Crystal record: RaPbSeO6 (P312)

This crystal was built from RaPbTeO6 (P312; itself a constructed crystal) by replacing Te by Se.

The geometry is from r2SCAN (our DFT code, 540 eV cutoff) under symmetry constraints. Single-point runs followed with the hybrid HSE06 (VASP). Values from PBEsol (our DFT code) follow a separate relaxation.

Computing times, on virtual CPUs of a shared AMD EPYC server
Method | k-points | One run
r2SCAN (our DFT code) | 5×5×4 | 36 s on 1 CPU
PBEsol (our DFT code) | 5×5×4 | 33 s on 1 CPU
r2SCAN+rVV10 (our DFT code) | 5×5×4 | 21 s on 1 CPU
mTASK (VASP) | 5×5×4 | not given
HISS (our DFT code) | 3×3×3 | 87 s on 1 CPU
HSE06 (VASP) | 3×3×3 | not given
One run is the wall time to compute the 9-atom cell from scratch, at fixed geometry with those k-points, plus any analysis of its bands, orbitals and charges, which differs between methods.

Spin-orbit coupling is left out of the properties listed below, though the crystal holds Pb and Ra.

Property | r2SCAN | HSE06 | PBEsol
Band gap (eV) | 1.94 | 2.94 | 1.49
Formation energy (eV/atom) | −1.343 | n/a | −1.300
Volume per atom (Å³) | 16.24 | n/a | 16.09
Mean static permittivity | 12.7 | n/a | 13.5
Bulk modulus (GPa) | n/a | n/a | 85
Harmonic-mean electron mass (m_e) | 0.404 | n/a | 0.379

In r2SCAN the gap is indirect; the valence edge is mainly O p; the conduction edge is mainly O p and Ra s. mTASK in the program VASP disagrees on the harmonic-mean electron mass, giving 0.554 m_e. The hybrid HISS in our DFT code disagrees on the band gap, giving 3.70 eV.

At 0 K, r2SCAN finds no imaginary vibration at the zone centre.

data_RaPbSeO6
_symmetry_space_group_name_H-M 'P312'
_symmetry_Int_Tables_number 149
_cell_length_a 5.36
_cell_length_b 5.36
_cell_length_c 5.873
_cell_angle_alpha 90
_cell_angle_beta 90
_cell_angle_gamma 120
loop_
_atom_site_label
_atom_site_fract_x
_atom_site_fract_y
_atom_site_fract_z
O1 0.6436 0.0493 0.3163
Se1 0.6667 0.3333 0.5
Pb1 0.3333 0.6667 0.5
Ra1 0 0 0

Ra has 6 O at 2.77 Å; Pb has 6 O at 2.17 Å; Se has 6 O at 1.82 Å.